Relaxed structures: P-3m1 SrMg2Sb2(10-11) on F-43m AlSb(110)

4 cells of SrMg2Sb2(10-11) on 6 of AlSb(110), with [11-2-3] along [1-10]; the film is strained by +1.6% and −4.6% in the plane and +0.8% along its normal. The learned potential PET-MAD placed the film on the substrate, for up to three pairs of terminations. DFT then relaxed up to 6 Å on each side of the interface, with the rest of the substrate held and the rest of the film rigid, and the same atoms of each slab alone.

The interface (66 Al, 56 Mg, 122 Sb and 28 Sr atoms), relaxed in r2SCAN+rVV10:
272
Lattice="-8.7189 0 0 -4.3594 -18.4956 0 0 0 61.44" pbc="T T F"
Sb -10.903 -16.761 6.816
Sb -6.543 -16.761 6.816
Sb -10.903 -10.596 6.816
Sb -6.543 -10.596 6.816
Sb -6.543 -4.431 6.816
Sb -2.184 -4.431 6.816
Al -8.726 -18.009 7.626
Al -4.366 -18.009 7.626
Al -8.726 -11.844 7.626
Al -4.366 -11.844 7.626
Al -8.726 -5.679 7.626
Al -4.366 -5.679 7.626
Al -10.896 -15.44 9.144
Al -6.537 -15.44 9.144
Al -10.896 -9.275 9.144
Al -6.537 -9.275 9.144
Al -6.537 -3.109 9.144
Al -2.177 -3.109 9.144
Sb -8.717 -13.889 9.283
Sb -4.357 -13.889 9.283
Sb -8.717 -7.724 9.283
Sb -4.357 -7.724 9.283
Sb -8.717 -1.559 9.283
Sb -4.357 -1.559 9.283
Al -8.72 -18.475 11.442
Al -4.36 -18.475 11.442
Sb -10.897 -16.925 11.397
Sb -6.538 -16.925 11.397
Al -8.72 -12.31 11.442
Al -4.36 -12.31 11.442
Sb -10.897 -10.76 11.397
Sb -6.538 -10.76 11.397
Al -8.72 -6.145 11.442
Al -4.36 -6.145 11.442
Sb -6.538 -4.595 11.397
Sb -2.178 -4.595 11.397
Al -10.899 -15.413 13.599
Al -6.539 -15.413 13.599
Sb -8.719 -13.872 13.599
Sb -4.359 -13.872 13.599
Al -6.539 -9.248 13.599
Al -2.18 -9.248 13.599
Sb -8.719 -7.707 13.599
Sb -4.359 -7.707 13.599
Al -6.539 -3.083 13.599
Al -2.18 -3.083 13.599
Sb -8.719 -1.541 13.599
Sb -4.359 -1.541 13.599
Sb -10.899 -16.954 15.779
Sb -6.539 -16.954 15.779
Al -8.719 -12.33 15.779
Al -4.359 -12.33 15.779
Sb -10.899 -10.789 15.779
Sb -6.539 -10.789 15.779
Al -8.719 -6.165 15.779
Al -4.359 -6.165 15.779
Sb -6.539 -4.624 15.779
Sb -2.18 -4.624 15.779
Al -4.359 0 15.779
Al 0 0 15.779
Al -10.899 -15.413 17.959
Al -6.539 -15.413 17.959
Sb -8.719 -13.872 17.959
Sb -4.359 -13.872 17.959
Al -6.539 -9.248 17.959
Al -2.18 -9.248 17.959
Sb -8.719 -7.707 17.959
Sb -4.359 -7.707 17.959
Al -6.539 -3.083 17.959
Al -2.18 -3.083 17.959
Sb -8.719 -1.541 17.959
Sb -4.359 -1.541 17.959
Sb -10.899 -16.954 20.138
Sb -6.539 -16.954 20.138
Al -8.719 -12.33 20.138
Al -4.359 -12.33 20.138
Sb -10.899 -10.789 20.138
Sb -6.539 -10.789 20.138
Al -8.719 -6.165 20.138
Al -4.359 -6.165 20.138
Sb -6.539 -4.624 20.138
Sb -2.18 -4.624 20.138
Al -4.359 0 20.138
Al 0 0 20.138
Al -10.899 -15.413 22.318
Al -6.539 -15.413 22.318
Sb -8.719 -13.872 22.318
Sb -4.359 -13.872 22.318
Al -6.539 -9.248 22.318
Al -2.18 -9.248 22.318
Sb -8.719 -7.707 22.318
Sb -4.359 -7.707 22.318
Al -6.539 -3.083 22.318
Al -2.18 -3.083 22.318
Sb -8.719 -1.541 22.318
Sb -4.359 -1.541 22.318
Sb -10.908 -10.837 24.447
Sb -6.546 -4.696 24.407
Sb -2.185 -4.717 24.373
Al -8.737 -18.438 24.459
Sb -10.937 -16.891 24.536
Sb -6.53 -16.916 24.513
Al -8.705 -12.356 24.517
Sb -6.537 -10.801 24.488
Al -8.733 -6.204 24.509
Al -4.379 -6.198 24.515
Al -8.717 -0.007 24.521
Al -4.373 -12.375 24.579
Al -2.315 -9.18 26.497
Al -2.111 -3.234 26.521
Sb -4.266 -1.721 26.453
Al -6.643 -9.161 26.575
Al -6.46 -3.22 26.576
Sb -8.645 -1.73 26.584
Sb -8.827 -7.665 26.739
Al -10.93 -15.389 26.778
Al -6.446 -15.446 26.755
Sb -8.708 -13.896 26.762
Sb -4.453 -7.638 26.765
Sb -4.385 -13.758 26.946
Al -8.448 -18.277 28.131
Al -8.985 -11.764 28.322
Sb -2.248 -4.582 28.748
Al -8.432 -0.249 28.744
Sb -10.678 -17.116 28.764
Sb -2.508 -10.455 28.815
Sb -6.473 -4.524 28.834
Sb -6.249 -17.075 28.86
Sb -6.883 -10.348 28.921
Al -8.704 -5.924 28.857
Al -4.793 -11.924 29.009
Al -4.39 -6.17 29.081
Mg -10.644 -8.345 30.853
Mg -1.249 -3.256 30.972
Mg -4.457 -16.913 31.191
Mg -11.526 -12.591 31.256
Sb -8.02 -1.244 31.424
Sb -8.934 -6.141 31.698
Sb -4.365 -7.199 31.768
Sr -9.419 -18.077 31.913
Sb -11.068 -15.202 31.899
Sb -5.396 -11.938 32.013
Sr -7.113 -8.949 32.021
Sr -6.22 -4.195 32.017
Sb -9.743 -10.71 32.128
Sr -8.228 -13.634 32.216
Sb -3.5 -2.529 32.436
Sb -6.726 -16.413 32.669
Mg -3.569 -9.955 33.104
Mg -2.664 -5.221 33.054
Mg -4.746 -14.492 33.235
Mg -1.618 -0.583 33.174
Mg -8.507 -6.179 34.59
Mg -7.448 -1.45 34.57
Mg -10.657 -15.35 34.676
Mg -9.493 -10.773 34.848
Sb -9.914 -18.038 35.391
Sb -7.627 -8.772 35.444
Sb -6.66 -4.154 35.355
Sb -8.749 -13.427 35.503
Sr -5.982 -11.735 35.728
Sr -4.92 -7.057 35.708
Sr -3.867 -2.44 35.705
Sr -7.121 -16.347 35.831
Sb -4.344 -14.626 36.006
Sb -3.254 -10.002 36.006
Sb -2.164 -5.378 36.006
Sb -1.074 -0.754 36.006
Mg -12.272 -17.299 36.81
Mg -11.182 -12.675 36.81
Mg -10.093 -8.051 36.81
Mg -9.003 -3.427 36.81
Mg -9.465 -18.161 38.273
Mg -8.375 -13.537 38.273
Mg -7.285 -8.913 38.273
Mg -6.195 -4.289 38.273
Sb -7.582 -16.208 39.073
Sb -6.493 -11.584 39.073
Sb -5.403 -6.96 39.073
Sb -4.313 -2.336 39.073
Sr -4.816 -14.506 39.361
Sr -3.726 -9.883 39.361
Sr -2.636 -5.259 39.361
Sr -1.546 -0.635 39.361
Sb -11.859 -17.432 39.653
Sb -10.769 -12.808 39.653
Sb -9.679 -8.184 39.653
Sb -8.589 -3.561 39.653
Mg -9.979 -15.482 40.457
Mg -8.889 -10.858 40.457
Mg -7.799 -6.234 40.457
Mg -6.709 -1.61 40.457
Mg -7.171 -16.344 41.92
Mg -6.081 -11.72 41.92
Mg -4.991 -7.096 41.92
Mg -3.901 -2.472 41.92
Sb -5.289 -14.39 42.72
Sb -4.199 -9.767 42.72
Sb -3.109 -5.143 42.72
Sb -2.019 -0.519 42.72
Sr -12.331 -17.313 43.008
Sr -11.241 -12.689 43.008
Sr -10.151 -8.065 43.008
Sr -9.061 -3.441 43.008
Sb -9.565 -15.615 43.3
Sb -8.475 -10.991 43.3
Sb -7.385 -6.367 43.3
Sb -6.295 -1.743 43.3
Mg -8.775 -18.288 44.103
Mg -7.685 -13.664 44.103
Mg -6.595 -9.04 44.103
Mg -5.505 -4.417 44.103
Mg -4.877 -14.527 45.567
Mg -3.787 -9.903 45.567
Mg -2.697 -5.279 45.567
Mg -1.607 -0.655 45.567
Sb -4.085 -17.197 46.367
Sb -2.995 -12.573 46.367
Sb -1.905 -7.949 46.367
Sb -0.815 -3.325 46.367
Sr -10.037 -15.496 46.654
Sr -8.947 -10.872 46.654
Sr -7.857 -6.248 46.654
Sr -6.767 -1.624 46.654
Sb -8.361 -18.421 46.946
Sb -7.271 -13.798 46.946
Sb -6.181 -9.174 46.946
Sb -5.091 -4.55 46.946
Mg -6.481 -16.471 47.75
Mg -5.391 -11.847 47.75
Mg -4.301 -7.223 47.75
Mg -3.211 -2.599 47.75
Mg -12.392 -17.333 49.213
Mg -11.302 -12.709 49.213
Mg -10.212 -8.085 49.213
Mg -9.122 -3.462 49.213
Sb -10.51 -15.38 50.013
Sb -9.42 -10.756 50.013
Sb -8.33 -6.132 50.013
Sb -7.24 -1.508 50.013
Sr -8.843 -18.29 50.306
Sr -7.753 -13.666 50.306
Sr -6.663 -9.042 50.306
Sr -5.573 -4.418 50.306
Sb -6.061 -16.6 50.6
Sb -4.971 -11.976 50.6
Sb -3.881 -7.352 50.6
Sb -2.792 -2.728 50.6
Mg -4.162 -14.646 51.413
Mg -3.072 -10.022 51.413
Mg -1.983 -5.399 51.413
Mg -0.893 -0.775 51.413
Mg -10.015 -15.51 52.821
Mg -8.925 -10.886 52.821
Mg -7.835 -6.262 52.821
Mg -6.746 -1.638 52.821
Sb -9.258 -18.17 53.687
Sb -8.168 -13.546 53.687
Sb -7.078 -8.922 53.687
Sb -5.988 -4.298 53.687
Sr -6.546 -16.462 53.899
Sr -5.456 -11.838 53.899
Sr -4.366 -7.214 53.899
Sr -3.276 -2.59 53.899
Sb -3.777 -14.796 54.287
Sb -2.687 -10.172 54.287
Sb -1.597 -5.548 54.287
Sb -0.508 -0.924 54.287
Mg -11.7 -17.454 54.666
Mg -10.61 -12.831 54.666
Mg -9.52 -8.207 54.666
Mg -8.43 -3.583 54.666

The strained slab of P-3m1 SrMg2Sb2(10-11) alone (56 Mg, 56 Sb and 28 Sr atoms), relaxed in r2SCAN+rVV10:
140
Lattice="-8.7189 0 0 -4.3594 -18.4956 0 0 0 38.4" pbc="T T F"
Mg -4.269 -17.19 7.544
Mg -3.179 -12.566 7.544
Mg -2.089 -7.943 7.544
Mg -1 -3.319 7.544
Sb -11.097 -15.225 7.922
Sb -10.008 -10.601 7.922
Sb -8.919 -5.977 7.923
Sb -7.828 -1.353 7.922
Sr -9.416 -18.184 8.309
Sr -8.326 -13.559 8.309
Sr -7.237 -8.935 8.309
Sr -6.148 -4.311 8.309
Sb -6.705 -16.475 8.525
Sb -5.616 -11.851 8.525
Sb -4.526 -7.228 8.525
Sb -3.437 -2.605 8.525
Mg -4.857 -14.512 9.389
Mg -3.768 -9.889 9.389
Mg -2.679 -5.265 9.39
Mg -1.589 -0.642 9.389
Mg -10.711 -15.373 10.797
Mg -9.621 -10.749 10.797
Mg -8.532 -6.125 10.798
Mg -7.441 -1.502 10.798
Sb -9.904 -18.043 11.611
Sb -8.814 -13.419 11.611
Sb -7.724 -8.795 11.611
Sb -6.635 -4.171 11.611
Sr -7.12 -16.355 11.904
Sr -6.03 -11.731 11.904
Sr -4.94 -7.107 11.903
Sr -3.85 -2.483 11.904
Sb -4.364 -14.64 12.196
Sb -3.275 -10.017 12.196
Sb -2.185 -5.393 12.196
Sb -1.095 -0.769 12.196
Mg -12.293 -17.314 13
Mg -11.203 -12.69 13
Mg -10.113 -8.066 13
Mg -9.024 -3.442 13
Mg -9.485 -18.176 14.464
Mg -8.395 -13.552 14.464
Mg -7.306 -8.928 14.464
Mg -6.216 -4.304 14.464
Sb -7.603 -16.223 15.263
Sb -6.513 -11.599 15.263
Sb -5.423 -6.975 15.263
Sb -4.334 -2.351 15.263
Sr -4.837 -14.521 15.551
Sr -3.747 -9.898 15.551
Sr -2.657 -5.274 15.551
Sr -1.567 -0.65 15.551
Sb -11.879 -17.447 15.843
Sb -10.79 -12.823 15.843
Sb -9.7 -8.199 15.843
Sb -8.61 -3.575 15.843
Mg -9.999 -15.497 16.647
Mg -8.909 -10.873 16.647
Mg -7.82 -6.249 16.647
Mg -6.73 -1.625 16.647
Mg -7.191 -16.359 18.11
Mg -6.102 -11.735 18.11
Mg -5.012 -7.111 18.11
Mg -3.922 -2.487 18.11
Sb -5.309 -14.405 18.91
Sb -4.22 -9.782 18.91
Sb -3.13 -5.158 18.91
Sb -2.04 -0.534 18.91
Sr -12.351 -17.328 19.198
Sr -11.262 -12.704 19.198
Sr -10.172 -8.08 19.198
Sr -9.082 -3.456 19.198
Sb -9.586 -15.63 19.49
Sb -8.496 -11.006 19.49
Sb -7.406 -6.382 19.49
Sb -6.316 -1.758 19.49
Mg -8.795 -18.303 20.293
Mg -7.705 -13.679 20.293
Mg -6.616 -9.055 20.293
Mg -5.526 -4.431 20.293
Mg -4.898 -14.542 21.757
Mg -3.808 -9.918 21.757
Mg -2.718 -5.294 21.757
Mg -1.628 -0.67 21.757
Sb -4.106 -17.212 22.557
Sb -3.016 -12.588 22.557
Sb -1.926 -7.964 22.557
Sb -0.836 -3.34 22.557
Sr -10.058 -15.511 22.845
Sr -8.968 -10.887 22.845
Sr -7.878 -6.263 22.845
Sr -6.788 -1.639 22.845
Sb -8.382 -18.436 23.136
Sb -7.292 -13.813 23.136
Sb -6.202 -9.189 23.136
Sb -5.112 -4.565 23.136
Mg -6.502 -16.486 23.94
Mg -5.412 -11.862 23.94
Mg -4.322 -7.238 23.94
Mg -3.232 -2.614 23.94
Mg -12.413 -17.348 25.403
Mg -11.323 -12.724 25.403
Mg -10.233 -8.1 25.403
Mg -9.143 -3.477 25.403
Sb -10.531 -15.395 26.203
Sb -9.441 -10.771 26.203
Sb -8.351 -6.147 26.203
Sb -7.261 -1.523 26.203
Sr -8.864 -18.305 26.496
Sr -7.774 -13.681 26.496
Sr -6.684 -9.057 26.496
Sr -5.594 -4.433 26.496
Sb -6.082 -16.615 26.79
Sb -4.992 -11.991 26.79
Sb -3.902 -7.367 26.79
Sb -2.812 -2.744 26.79
Mg -4.183 -14.661 27.604
Mg -3.093 -10.037 27.604
Mg -2.003 -5.413 27.604
Mg -0.913 -0.79 27.604
Mg -10.036 -15.525 29.011
Mg -8.946 -10.901 29.011
Mg -7.856 -6.277 29.011
Mg -6.766 -1.653 29.011
Sb -9.278 -18.185 29.877
Sb -8.188 -13.561 29.877
Sb -7.098 -8.937 29.877
Sb -6.009 -4.313 29.877
Sr -6.566 -16.477 30.089
Sr -5.477 -11.853 30.089
Sr -4.387 -7.229 30.089
Sr -3.297 -2.605 30.089
Sb -3.798 -14.811 30.477
Sb -2.708 -10.187 30.477
Sb -1.618 -5.563 30.477
Sb -0.528 -0.939 30.477
Mg -11.72 -17.47 30.856
Mg -10.631 -12.846 30.856
Mg -9.541 -8.222 30.856
Mg -8.451 -3.598 30.856
